Relaxed point defects in Ca3Ti2O7 (Cmc21)

Each is one defect in a periodic cell, named by the atoms that it adds and removes. Nearby atoms may have rearranged, and its site needn't be the most stable one. Unless it was free, the lattice is the bulk crystal's, which may come from another functional.

One O vacancy (Ca24O55Ti16, charge +2), loosely relaxed in r2SCAN:
95
Lattice="0 0 10.9018 9.6924 2.7029 5.4509 0 10.8114 5.4509" pbc="T T T"
Ti 2.138 1.289 2.938
O 1.64 5.231 4.098
O 1.998 2.444 4.462
O 3.808 4.319 5.474
Ca 0.001 6.73 5.478
O 5.884 1.691 5.595
Ti 1.905 4.039 5.653
Ca 6.038 3.997 5.699
Ti 1.929 9.462 5.692
Ca 3.624 6.667 5.846
O 0.008 9.087 5.753
Ca 3.636 1.353 5.883
O 8.117 2.95 6.849
O 1.667 5.584 6.823
O 1.587 11.06 6.843
O 2.183 2.887 7.199
O 2.152 8.311 7.226
O 7.689 5.575 7.286
Ca 9.691 6.968 8.148
O 5.791 3.683 8.247
Ca 0.007 9.423 8.203
O 3.842 6.427 8.296
O 5.874 9.127 8.274
O 3.903 11.8 8.255
Ti 1.928 1.354 8.396
Ti 7.552 3.997 8.385
Ti 1.932 6.755 8.4
Ti 7.757 9.5 8.404
Ca 6.091 6.829 8.512
O 0.003 7.082 8.467
Ca 3.576 4.102 8.592
Ca 3.664 9.407 8.593
O 8.125 2.548 9.504
O 8.051 7.927 9.548
O 1.584 10.647 9.498
O 1.67 5.208 9.568
O 2.126 2.513 9.935
O 7.665 5.153 9.914
O 2.162 7.917 9.939
O 7.532 10.633 9.948
Ca 0.001 1.322 10.832
O 5.881 1.724 10.941
Ca 0.003 6.761 10.912
O 5.863 7.037 10.942
O 3.822 9.835 10.962
Ti 1.891 4.039 11.14
Ca 9.684 4.046 11.082
O 3.809 4.311 11.109
Ti 7.764 6.756 11.105
Ti 1.936 9.467 11.116
Ti 7.79 12.164 11.148
Ca 3.657 1.319 11.172
O 9.685 6.399 11.238
O 0.001 9.115 11.177
Ca 6.061 4.039 11.34
Ca 3.624 6.676 11.281
Ca 6.051 9.405 11.284
O 8.011 2.891 12.284
O 1.628 5.601 12.286
O 8.02 8.297 12.264
O 1.665 11.006 12.271
O 1.997 2.868 12.736
O 7.495 5.598 12.655
O 2.156 8.327 12.658
O 7.564 11.014 12.677
Ca 9.684 6.81 13.648
Ca 0.001 9.486 13.639
O 3.832 6.453 13.726
O 5.851 9.151 13.735
O 5.845 3.733 13.798
Ti 7.757 4.08 13.848
O 9.687 4.435 13.84
Ti 7.76 9.453 13.849
O 3.827 11.823 13.779
Ti 1.937 6.803 13.859
O -0.001 7.124 13.918
Ca 3.589 4.147 13.952
Ca 6.059 6.811 14.036
Ca 3.622 9.5 14.044
Ca 6.046 12.107 14.028
O 8.065 2.529 15.015
O 8.015 7.908 15.012
O 1.621 10.63 15.008
O 7.563 5.217 15.39
O 2.171 7.927 15.405
O 7.538 10.616 15.39
O 3.825 9.82 16.479
O 9.689 6.394 16.619
Ti 7.783 6.747 16.583
O 5.873 7.019 16.55
Ti 7.768 12.169 16.56
Ca 6.064 9.395 16.751
O 8.07 8.305 17.727
O 7.53 11.023 18.106
Ca 6.12 12.229 19.501

One Ca vacancy (Ca23O56Ti16, charge -2), loosely relaxed in r2SCAN:
95
Lattice="0 0 10.9018 9.6924 2.7029 5.4509 0 10.8114 5.4509" pbc="T T T"
Ca 0.027 4.077 2.697
Ti 2.015 1.36 2.861
O 1.617 5.19 4.069
O 2.099 2.517 4.512
Ca 0.034 1.34 5.406
Ca 0.011 6.754 5.44
O 5.861 1.718 5.525
O 3.834 4.43 5.531
Ca 3.628 1.258 5.723
Ti 1.94 4.045 5.66
Ti 1.996 9.501 5.666
Ca 3.63 6.795 5.827
Ca 6.059 4.019 5.882
O 8.064 2.939 6.775
O 1.632 5.631 6.796
O 1.635 10.98 6.861
O 2.184 2.926 7.22
O 7.525 5.625 7.238
O 2.118 8.331 7.245
Ca 0.023 9.489 8.142
Ca 0.034 4.064 8.183
O 3.836 6.438 8.247
O 5.859 3.71 8.289
O 5.843 9.102 8.264
Ti 2.027 1.366 8.412
Ti 7.809 4.051 8.399
Ti 1.923 6.76 8.39
Ti 7.756 9.47 8.398
O 0.014 1.724 8.476
O 9.688 4.445 8.455
Ca 3.642 4.126 8.579
Ca 6.061 6.792 8.596
Ca 3.624 9.474 8.615
O 3.816 11.816 8.611
O 8.101 2.479 9.502
O 1.63 5.214 9.523
O 8.055 7.886 9.516
O 1.603 10.603 9.555
O 2.183 2.543 9.897
O 2.161 7.896 9.942
O 7.517 5.178 9.968
O 7.508 10.587 9.958
Ca 0.069 1.32 10.885
Ca 0.014 6.694 10.885
O 5.932 1.712 10.99
O 3.832 4.506 10.989
O 5.861 7.105 11.007
O 3.828 9.735 11.017
Ti 2.012 4 11.118
Ti 7.772 6.75 11.129
Ti 1.868 9.472 11.115
Ti 7.77 12.166 11.121
O 0.017 3.662 11.194
O 9.682 6.386 11.223
O 0.009 9.021 11.219
O 9.668 11.8 11.189
Ca 6.018 3.977 11.317
Ca 3.625 6.786 11.338
Ca 6.055 9.416 11.327
O 8.093 2.923 12.241
O 8.051 8.336 12.239
O 1.643 5.616 12.251
O 1.612 11.013 12.252
O 2.154 2.965 12.73
O 7.533 5.632 12.691
O 2.158 8.313 12.695
O 7.489 11.043 12.689
Ca 0.015 9.494 13.62
O 3.843 11.779 13.576
O 5.863 3.731 13.708
O 5.857 9.102 13.728
Ti 7.811 4.061 13.841
O 3.83 6.45 13.77
Ti 1.903 6.764 13.848
Ti 7.767 9.475 13.854
O 9.674 9.848 13.912
Ca 3.65 4.132 14.043
Ca 3.641 9.492 14.009
Ca 6.068 6.795 14.054
Ca 6.008 12.215 14.092
O 8.055 2.479 14.951
O 8.069 7.884 14.965
O 1.663 10.599 14.979
O 7.539 5.176 15.41
O 2.041 7.865 15.405
O 7.521 10.575 15.409
O 5.882 7.074 16.447
O 3.834 9.481 16.41
Ti 7.791 6.74 16.579
Ti 7.726 12.169 16.574
Ca 6.043 9.42 16.768
O 8.049 8.318 17.691
O 7.504 11.025 18.142
O 9.658 9.832 19.341
Ca 6.034 12.239 19.453

One Ti vacancy (Ca24O56Ti15, charge -4), loosely relaxed in r2SCAN:
95
Lattice="0 0 10.9018 9.6924 2.7029 5.4509 0 10.8114 5.4509" pbc="T T T"
Ca 0.145 4.02 2.703
O 1.639 5.192 4.095
O 2.119 2.568 4.626
Ca 0.193 1.313 5.202
Ca 0.021 6.701 5.399
Ca 3.639 1.186 5.502
O 5.887 1.698 5.516
Ti 1.931 4.007 5.683
O 3.842 4.415 5.652
Ti 1.957 9.491 5.669
Ca 6.058 3.977 5.886
Ca 3.623 6.712 5.888
O 1.597 10.92 6.716
O 8.075 2.898 6.779
O 1.576 5.679 6.809
O 7.369 5.619 7.188
O 2.21 8.333 7.232
O 2.068 2.989 7.327
Ca 0.002 4.078 8.149
Ca 0.082 9.636 8.103
O 5.801 3.636 8.236
O 3.819 6.408 8.278
O 5.845 9.075 8.274
Ti 1.993 1.353 8.369
Ti 7.766 4.081 8.396
O 9.505 4.504 8.413
Ti 1.915 6.764 8.389
Ti 7.77 9.444 8.391
O 0.005 1.765 8.549
Ca 3.575 9.724 8.548
O 4.104 11.891 8.499
Ca 3.635 4.108 8.557
Ca 6.02 6.81 8.639
O 8.059 2.474 9.534
O 1.567 5.198 9.468
O 8.065 7.857 9.505
O 1.585 10.469 9.613
O 7.516 10.578 9.938
O 2.261 2.431 9.995
O 7.393 5.199 9.959
O 2.102 7.818 10
O 3.862 4.505 10.885
Ca 0.004 6.694 10.861
Ca 0.073 1.347 10.958
O 5.856 7.132 11.044
O 3.835 9.69 10.995
O 5.84 1.705 11.075
Ti 2.002 4.051 11.125
Ti 7.772 6.734 11.117
Ti 1.883 9.443 11.075
Ti 7.782 12.15 11.134
O 9.648 6.362 11.195
O 9.682 11.707 11.166
Ca 3.634 6.77 11.321
Ca 6.057 9.417 11.314
Ca 6.033 4.006 11.364
Ca 3.521 1.342 11.76
O 1.608 5.67 12.2
O 8.066 8.344 12.232
O 1.603 11.029 12.238
O 8.078 2.911 12.264
O 2.211 3.092 12.625
O 7.531 5.636 12.695
O 2.197 8.299 12.732
O 7.457 11.035 12.669
Ca 0.047 9.453 13.625
O 3.831 11.803 13.559
O 5.889 3.75 13.743
O 3.845 6.287 13.701
O 5.84 9.1 13.704
Ti 1.986 6.731 13.837
Ti 7.777 9.482 13.841
Ti 7.836 4.071 13.858
O 9.649 9.94 13.916
Ca 6.041 6.784 14.044
Ca 3.629 9.524 14.031
Ca 6.007 12.21 14.078
Ca 3.629 3.854 14.164
O 1.648 10.567 14.912
O 8.122 2.502 14.985
O 8.065 7.916 14.954
O 7.496 5.202 15.408
O 2.227 7.86 15.384
O 7.456 10.61 15.396
O 5.832 7.155 16.388
O 3.85 9.866 16.462
O 9.663 6.373 16.641
Ti 7.757 6.741 16.583
Ti 7.768 12.173 16.57
O 9.653 11.701 16.729
Ca 6.041 9.433 16.788
O 8.048 8.311 17.684
O 7.514 10.978 18.112
O 9.684 9.817 19.383
Ca 6.199 12.263 19.47

One Ti vacancy (Ca24O56Ti15, charge -3, atomic moments summing to 0.8 μB), loosely relaxed in r2SCAN:
95
Lattice="0 0 10.9018 9.6924 2.7029 5.4509 0 10.8114 5.4509" pbc="T T T"
Ca 0.148 3.995 2.719
O 1.651 5.192 4.085
O 2.212 2.549 4.594
Ca 0.212 1.306 5.182
Ca 0.03 6.704 5.414
O 5.865 1.686 5.495
O 3.846 4.437 5.646
Ca 3.634 1.194 5.694
Ti 1.948 3.994 5.666
Ti 1.945 9.483 5.671
Ca 6.053 3.977 5.879
Ca 3.626 6.725 5.892
O 1.611 10.925 6.713
O 8.051 2.895 6.773
O 1.588 5.645 6.807
O 7.372 5.618 7.186
O 2.179 8.311 7.217
O 2.088 2.957 7.301
Ca 0.007 4.072 8.135
Ca 0.076 9.65 8.11
O 5.788 3.628 8.236
O 3.819 6.446 8.282
O 5.814 9.147 8.28
Ti 1.972 1.346 8.387
Ti 7.748 4.087 8.394
O 9.498 4.479 8.401
Ti 1.896 6.744 8.387
Ti 7.793 9.46 8.391
Ca 3.629 4.133 8.543
O 4.009 11.848 8.505
Ca 6.03 6.839 8.619
Ca 3.538 9.556 8.597
O 8.034 2.478 9.539
O 1.566 5.196 9.472
O 8.061 7.872 9.502
O 1.615 10.471 9.604
O 7.394 5.208 9.948
O 7.52 10.584 9.939
O 2.237 2.446 9.983
O 2.123 7.832 9.981
O 3.859 4.505 10.875
Ca 0.005 6.692 10.87
Ca 0.055 1.352 10.978
O 5.863 7.135 11.032
O 3.839 9.699 11.025
O 5.827 1.682 11.107
Ti 2.003 4.056 11.138
Ti 7.773 6.738 11.107
Ti 1.885 9.446 11.086
Ti 7.781 12.142 11.139
O 9.667 6.344 11.157
O 9.674 11.721 11.16
Ca 6.031 4.001 11.348
Ca 3.642 6.767 11.317
Ca 6.065 9.419 11.311
Ca 3.51 1.327 11.602
O 1.62 5.66 12.212
O 8.078 8.332 12.238
O 1.606 11.028 12.247
O 8.082 2.92 12.254
O 2.277 3.061 12.617
O 7.532 5.633 12.686
O 2.186 8.301 12.721
O 7.459 11.032 12.669
Ca 0.041 9.469 13.623
O 3.826 11.8 13.604
O 5.877 3.72 13.732
O 3.851 6.33 13.705
O 5.851 9.107 13.709
Ti 7.83 4.079 13.848
Ti 1.981 6.746 13.839
Ti 7.779 9.481 13.847
O 9.655 9.938 13.916
O 9.691 4.46 14.003
Ca 6.057 6.801 14.044
Ca 3.632 9.506 14.037
Ca 3.639 3.981 14.141
Ca 6.016 12.202 14.084
O 1.65 10.568 14.921
O 8.085 2.488 14.965
O 8.078 7.917 14.961
O 7.492 5.205 15.403
O 2.217 7.86 15.381
O 7.47 10.609 15.402
O 5.837 7.161 16.397
O 3.844 9.846 16.462
Ti 7.756 6.744 16.583
Ti 7.773 12.177 16.572
O 9.668 6.376 16.666
O 9.66 11.712 16.714
Ca 6.042 9.442 16.789
O 8.028 8.32 17.694
O 7.533 11.006 18.133
O 9.683 9.829 19.383
Ca 6.205 12.263 19.488

One interstitial O atom (Ca24O57Ti16, charge -2), loosely relaxed in r2SCAN:
97
Lattice="0 0 10.9018 9.6924 2.7029 5.4509 0 10.8114 5.4509" pbc="T T T"
Ca 0.123 4.063 2.878
Ti 1.899 1.355 3.003
O 1.927 5.187 4.148
O 1.849 2.341 4.539
O 4.018 3.316 4.718
Ca 0.061 6.656 5.432
Ti 2.522 4.054 5.604
Ca 3.593 1.239 5.737
Ti 1.854 9.509 5.68
Ca 5.893 3.955 5.843
Ca 3.687 7.035 6.019
O 3.969 4.924 6.469
O 7.976 2.903 6.79
O 1.552 11.022 6.773
O 1.606 5.7 6.914
O 2.248 2.918 7.187
O 7.386 5.611 7.211
O 2.111 8.377 7.288
Ca 0.089 4.097 8.048
Ti 1.94 1.366 8.345
O 5.852 9.126 8.298
O 3.766 11.725 8.301
O 5.838 3.639 8.439
Ti 7.717 4.082 8.363
O 9.604 4.384 8.371
Ti 1.86 6.789 8.403
Ti 7.759 9.485 8.421
O 0.002 1.762 8.5
Ca 3.637 4.206 8.604
O 3.793 6.682 8.604
Ca 6.063 6.838 8.666
Ca 3.625 9.429 8.66
O 8.053 7.89 9.497
O 1.584 10.53 9.526
O 8.031 2.489 9.575
O 1.601 5.202 9.594
O 7.533 5.222 9.939
O 2.152 2.509 9.953
O 7.578 10.546 9.991
O 2.008 7.892 10.093
Ca 9.651 4.13 10.925
Ca 0.007 6.713 10.954
O 5.879 7.144 11.043
O 3.794 9.72 11.031
Ti 1.861 4.026 11.108
O 3.831 4.381 11.095
O 9.679 6.512 11.144
Ti 7.845 6.781 11.117
Ti 1.867 9.441 11.134
Ti 7.736 12.14 11.133
O 5.864 12.265 11.083
Ca 6.078 3.943 11.174
Ca 3.654 6.735 11.196
O 9.682 11.747 11.161
Ca 3.577 1.282 11.327
Ca 6.046 9.454 11.354
O 8.081 2.931 12.254
O 1.676 5.578 12.337
O 8.06 8.38 12.27
O 1.589 11.06 12.258
O 2.146 2.861 12.682
O 7.612 5.661 12.684
O 7.606 11.058 12.749
O 2.09 8.381 12.766
O 5.909 3.75 13.523
Ca 3.706 4.253 13.614
O 3.894 6.582 13.622
Ca 9.65 12.227 13.603
O 3.811 11.771 13.749
Ti 7.746 4.111 13.83
O 5.878 9.21 13.759
Ti 1.994 6.811 13.856
O 0.03 7.065 13.943
Ti 7.8 9.477 13.883
Ca 6.107 6.883 13.958
O 9.679 9.909 14.019
Ca 3.644 9.477 14.07
Ca 6.036 12.15 14.066
O 7.978 2.5 14.998
O 8.121 7.875 14.957
O 1.631 10.607 14.979
O 7.435 5.196 15.412
O 2.161 7.894 15.44
O 7.542 10.596 15.465
Ca 9.621 4.061 16.362
O 5.876 7.251 16.376
O 3.805 9.754 16.496
O 5.823 12.418 16.514
Ti 7.707 6.791 16.586
Ti 7.784 12.181 16.6
O 9.667 6.369 16.737
Ca 6.045 9.536 16.823
O 9.645 11.755 16.757
O 8.022 8.343 17.695
O 7.509 11.06 18.218
Ca 9.654 12.178 19.126
Ca 5.962 12.291 19.507

One interstitial O atom (Ca24O57Ti16, charge -1, atomic moments summing to 0.9 μB), loosely relaxed in r2SCAN:
97
Lattice="0 0 10.9018 9.6924 2.7029 5.4509 0 10.8114 5.4509" pbc="T T T"
Ca 0.069 4.087 2.788
Ti 1.904 1.365 2.993
O 1.814 5.195 4.127
O 1.87 2.371 4.553
O 3.914 3.459 4.9
Ca 0.037 6.691 5.433
Ti 2.191 4.068 5.639
O 0.036 3.798 5.733
Ti 1.865 9.507 5.675
Ca 3.598 1.276 5.789
Ca 5.996 3.954 5.872
Ca 3.681 7.01 5.963
O 3.909 4.841 6.354
O 8.002 2.902 6.801
O 1.593 11.02 6.798
O 1.6 5.656 6.88
O 2.175 2.917 7.229
O 7.419 5.609 7.215
O 2.134 8.347 7.271
Ca 0.052 4.085 8.12
O 5.857 9.131 8.304
O 3.791 11.796 8.324
Ti 1.928 1.364 8.368
O 5.852 3.668 8.401
Ti 7.745 4.08 8.383
O 9.628 4.398 8.376
Ti 1.877 6.783 8.394
Ti 7.765 9.485 8.417
O 3.813 6.587 8.511
Ca 3.64 4.167 8.594
Ca 3.626 9.475 8.633
Ca 6.07 6.832 8.658
O 8.069 7.895 9.518
O 1.594 10.55 9.526
O 8.039 2.495 9.569
O 1.623 5.197 9.582
O 2.161 2.498 9.968
O 7.566 5.217 9.953
O 2.06 7.895 10.039
O 7.565 10.561 9.986
Ca 9.659 4.101 10.924
Ca 0.007 6.722 10.938
O 5.892 7.119 11.048
O 3.803 9.752 11.023
Ti 1.877 4.031 11.102
O 3.834 4.374 11.108
Ti 7.84 6.782 11.126
Ti 1.888 9.451 11.12
Ti 7.743 12.142 11.134
O 5.866 12.345 11.061
Ca 6.082 3.961 11.206
Ca 3.652 6.72 11.208
O 9.688 11.761 11.189
Ca 3.601 1.292 11.33
Ca 6.047 9.443 11.341
O 8.073 2.917 12.264
O 1.669 5.591 12.317
O 8.056 8.362 12.271
O 1.598 11.045 12.264
O 2.134 2.876 12.695
O 7.614 5.644 12.682
O 2.114 8.366 12.734
O 7.583 11.048 12.736
O 5.89 3.737 13.586
Ca 9.661 12.211 13.616
Ca 3.678 4.247 13.671
O 3.875 6.553 13.655
O 3.815 11.799 13.738
Ti 7.749 4.093 13.844
Ti 1.966 6.82 13.845
O 5.872 9.189 13.753
O 0.019 7.099 13.932
Ti 7.786 9.478 13.876
O 9.69 4.442 13.969
Ca 6.096 6.863 13.968
O 9.688 9.881 13.99
Ca 3.64 9.493 14.062
Ca 6.041 12.172 14.064
O 8.002 2.495 15.001
O 8.101 7.882 14.967
O 1.636 10.6 14.989
O 7.454 5.194 15.414
O 2.15 7.903 15.429
O 7.549 10.595 15.449
Ca 9.648 4.056 16.376
O 5.876 7.226 16.394
O 3.817 9.752 16.502
O 5.84 12.432 16.506
Ti 7.715 6.786 16.58
Ti 7.79 12.174 16.589
O 9.674 6.373 16.705
O 9.662 11.761 16.719
Ca 6.059 9.516 16.809
O 8.04 8.324 17.712
O 7.527 11.043 18.192
Ca 9.67 12.194 19.101
Ca 6.014 12.254 19.489

One interstitial Ca atom (Ca25O56Ti16, charge +2), loosely relaxed in r2SCAN:
97
Lattice="0 0 10.9018 9.6924 2.7029 5.4509 0 10.8114 5.4509" pbc="T T T"
Ca 0.013 4.139 2.677
O 3.831 1.075 2.85
Ti 1.956 1.384 2.897
O 1.676 5.2 4.054
O 2.137 2.511 4.434
Ca 0.027 1.375 5.461
Ti 1.856 4.042 5.542
Ca 0.018 6.776 5.528
O 3.82 4.263 5.626
Ca 3.658 6.655 5.699
Ti 1.959 9.465 5.668
Ca 3.633 1.319 5.777
Ca 6.081 3.952 5.773
O 0.034 9.104 5.803
O 8.041 2.917 6.843
O 1.705 5.551 6.802
O 1.651 11.019 6.826
O 1.933 2.799 7.081
O 7.588 5.628 7.205
O 2.239 8.321 7.209
Ca 6.162 7.244 7.901
Ca 3.468 4.011 8.044
Ca 0.019 4.115 8.084
O 3.984 6.426 8.114
O 3.831 1.09 8.19
O 5.78 3.757 8.246
O 5.865 9.423 8.21
Ca 0.014 9.487 8.2
Ti 1.936 1.352 8.389
Ti 7.803 4.116 8.354
Ti 1.989 6.806 8.356
O 0.097 7.084 8.401
Ti 7.836 9.571 8.376
O 9.66 4.468 8.492
O 0.019 1.773 8.585
Ca 3.637 9.563 8.578
O 1.83 5.196 9.495
O 7.921 7.883 9.467
O 1.661 10.63 9.544
O 8.046 2.513 9.553
Ca 5.173 5.426 9.682
O 2.301 2.576 9.879
O 2.255 7.886 9.926
O 7.389 5.139 10.006
O 7.614 10.599 9.981
Ca 0.051 6.714 10.849
Ca 0.036 1.351 10.956
Ti 7.718 6.782 11.037
O 3.846 9.781 11.04
O 5.893 12.42 11.034
O 0.064 3.745 11.146
Ti 2.034 4.095 11.059
O 9.63 6.442 11.055
O 5.794 7.121 11.065
O 0.068 9.043 11.127
Ti 1.94 9.506 11.095
Ti 7.816 12.181 11.109
O 3.961 4.459 11.249
Ca 3.65 1.306 11.279
Ca 6.08 9.468 11.278
Ca 6.19 3.749 11.579
Ca 3.577 6.925 11.558
O 8.034 8.308 12.235
O 8.171 2.884 12.301
O 1.682 5.643 12.257
O 1.613 10.976 12.279
O 2.152 2.895 12.612
O 7.562 5.582 12.672
O 2.156 8.338 12.712
O 7.594 11.023 12.699
Ca 0.039 9.508 13.619
O 5.913 3.663 13.835
O 5.896 9.178 13.775
Ti 7.778 9.496 13.802
Ca 3.663 4.112 13.943
Ti 7.851 4.09 13.883
O 3.857 6.475 13.87
Ti 1.921 6.805 13.871
Ca 6.108 6.839 14.004
O 0.029 7.109 13.98
Ca 3.653 9.568 14.005
Ca 6.075 12.276 13.967
O 8.128 7.892 14.936
O 8.11 2.504 15.035
O 1.659 10.644 14.995
O 7.533 5.225 15.413
O 2.123 7.915 15.423
O 7.679 10.583 15.39
O 3.835 9.833 16.401
Ti 7.875 6.792 16.458
O 5.902 7.174 16.466
Ti 7.88 12.151 16.524
O 5.916 12.342 16.508
Ca 6.069 9.571 16.648
O 8.053 8.34 17.704
O 7.703 11.075 18.149
Ca 6.089 12.131 19.493

One interstitial Ti atom (Ca24O56Ti17, charge +4), loosely relaxed in r2SCAN:
97
Lattice="0 0 10.9018 9.6924 2.7029 5.4509 0 10.8114 5.4509" pbc="T T T"
Ca 0.061 4.159 2.797
Ti 2.009 1.385 2.926
O 1.723 5.287 4.181
O 2.288 2.597 4.478
Ca 6.252 3.512 5.299
O 4.179 4.574 5.633
Ca 3.348 6.828 5.561
O 0.015 3.606 5.732
Ti 1.788 3.997 5.697
Ti 1.927 9.506 5.685
Ca 3.615 1.293 5.888
O 0.036 9.051 5.91
O 8.021 2.9 6.81
O 1.655 5.579 6.842
O 1.646 11.029 6.837
Ti 5.291 5.388 6.874
O 2.208 2.903 7.194
O 7.251 5.654 7.237
O 2.255 8.233 7.161
O 5.689 3.787 7.896
O 4.161 6.176 8.021
O 3.825 11.855 8.208
O 3.81 1.064 8.378
Ti 1.905 1.331 8.397
Ti 7.809 4.112 8.366
O 9.615 4.505 8.449
Ti 1.784 6.785 8.385
O 5.871 9.328 8.397
Ti 7.828 9.49 8.378
O 0.027 7.139 8.542
Ca 3.606 9.55 8.537
Ca 3.533 3.941 8.728
Ca 6.173 7.112 8.831
O 7.931 2.576 9.514
O 1.643 10.704 9.547
O 1.693 5.235 9.567
O 8.129 7.949 9.617
O 2.339 7.925 9.839
O 7.394 5.25 9.912
O 2.088 2.532 9.972
O 7.746 10.586 9.959
Ca 0.024 1.323 10.911
Ca 9.691 3.939 10.886
Ca 9.676 9.414 10.899
O 5.861 1.686 11.01
O 0.009 9.131 11.028
O 3.811 9.825 11.023
O 5.874 12.167 10.989
O 3.842 4.383 11.071
O 5.877 7.209 11.094
Ti 1.957 9.456 11.073
Ti 7.907 12.064 11.138
Ca 3.642 1.282 11.206
Ti 1.965 4.06 11.17
Ti 7.714 6.778 11.2
Ca 6.043 9.586 11.258
Ca 6.077 3.977 11.366
Ca 3.645 6.743 11.355
O 8.086 2.894 12.262
O 1.652 5.6 12.282
O 8.134 8.264 12.346
O 1.641 10.983 12.301
O 2.137 8.288 12.577
O 2.125 2.948 12.7
O 7.491 5.581 12.668
O 7.563 10.979 12.716
Ca 0.029 9.458 13.592
Ca 9.677 6.81 13.706
O 5.844 9.095 13.731
Ca 9.662 12.223 13.738
O 5.887 3.662 13.823
Ti 7.846 4.021 13.78
O 3.817 6.499 13.797
Ti 1.915 6.797 13.795
O 0.012 7.066 13.77
O 9.686 4.474 13.897
Ti 7.66 9.454 13.859
Ca 6.056 12.284 13.902
Ca 3.646 4.142 14.014
Ca 3.601 9.519 13.976
Ca 6.046 6.752 14.08
O 8.079 2.484 15.025
O 1.579 10.674 15.034
O 7.973 7.908 15.071
O 1.97 8.057 15.257
O 7.558 5.211 15.404
O 7.504 10.589 15.407
O 3.814 9.75 16.418
Ca 9.646 9.465 16.456
Ti 7.724 12.13 16.534
Ti 7.838 6.713 16.557
O 5.684 6.95 16.594
O 9.638 6.383 16.741
Ca 6.036 9.34 16.752
O 7.945 8.262 17.775
O 7.62 11.021 18.095
Ca 6.065 12.07 19.426

O in place of one Ca atom (Ca23O57Ti16, charge +2), loosely relaxed in r2SCAN:
96
Lattice="0 0 10.9018 9.6924 2.7029 5.4509 0 10.8114 5.4509" pbc="T T T"
Ca 0.021 4.063 2.769
Ti 1.912 1.344 2.881
O 3.779 1.118 3.193
O 1.645 5.31 4.148
O 1.985 2.542 4.493
O 3.807 4.279 5.544
O 5.876 1.692 5.619
Ca 3.597 1.391 5.745
Ti 1.887 4.054 5.682
O 0.058 9.005 5.713
Ti 1.805 9.438 5.661
Ca 3.616 6.623 5.805
Ca 6.051 4.036 5.864
O 8.095 2.882 6.818
O 1.616 5.631 6.817
O 1.609 10.938 6.894
O 2.376 8.328 7.124
O 2.077 2.936 7.231
O 7.522 5.594 7.222
O 3.801 1.064 8.129
O 5.846 3.678 8.248
Ca 0.008 4.061 8.216
O 3.842 6.34 8.27
O 5.847 9.153 8.253
Ti 1.955 1.366 8.405
Ti 7.732 4.059 8.41
Ti 1.989 6.745 8.385
Ti 7.776 9.463 8.407
O 9.639 4.366 8.506
Ca 6.039 6.831 8.549
O 0.022 7.178 8.465
Ca 3.634 4.043 8.591
Ca 3.632 9.565 8.604
O 8.029 7.931 9.537
O 7.875 2.468 9.597
O 1.659 5.238 9.561
O 1.585 10.607 9.587
O 2.105 2.536 9.912
O 7.476 5.2 9.947
O 2.231 7.955 9.889
O 7.511 10.633 9.924
Ca 0.051 1.344 10.906
O 5.27 1.528 10.865
Ca 9.688 4.077 10.948
Ca 0.076 6.6 10.874
Ca 9.636 9.348 10.912
O 3.829 4.398 11.033
O 5.834 7.125 11.003
Ti 7.703 6.734 11.132
Ti 2.005 9.486 11.101
O 3.845 9.847 11.059
Ti 7.719 12.179 11.121
Ti 1.997 3.987 11.154
O 9.639 6.43 11.185
O 0.017 8.976 11.199
Ca 6.04 3.971 11.308
Ca 3.62 6.69 11.28
Ca 6.074 9.419 11.295
O 7.977 2.836 12.235
O 1.646 5.601 12.304
O 8.018 8.291 12.29
O 1.603 10.981 12.282
O 2.171 8.293 12.622
O 7.59 11.004 12.636
O 2.045 2.937 12.731
O 7.481 5.585 12.656
O 5.854 3.672 13.73
O 3.845 6.383 13.71
O 5.854 9.19 13.734
Ca 0.038 9.526 13.663
Ca 9.658 12.226 13.654
Ti 1.97 6.771 13.824
Ti 7.8 9.465 13.836
Ti 7.745 4.04 13.85
O 9.663 4.381 13.863
Ca 3.619 9.57 13.862
Ca 6.039 12.155 13.894
Ca 3.628 4.064 14.018
Ca 6.053 6.846 14.034
O 0.013 7.203 13.959
O 8.064 2.491 14.999
O 8.046 7.946 15.017
O 1.655 10.637 15.009
O 2.447 8.09 15.344
O 7.541 5.197 15.381
O 7.472 10.658 15.369
O 4.054 10.43 16.409
O 5.85 7.069 16.473
O 9.683 6.406 16.615
Ti 7.79 6.722 16.583
Ti 7.98 12.063 16.563
Ca 6.192 9.335 16.721
O 4.146 11.751 16.779
O 8.077 8.306 17.728
O 7.411 11.02 18.052
Ca 6.049 12.19 19.521
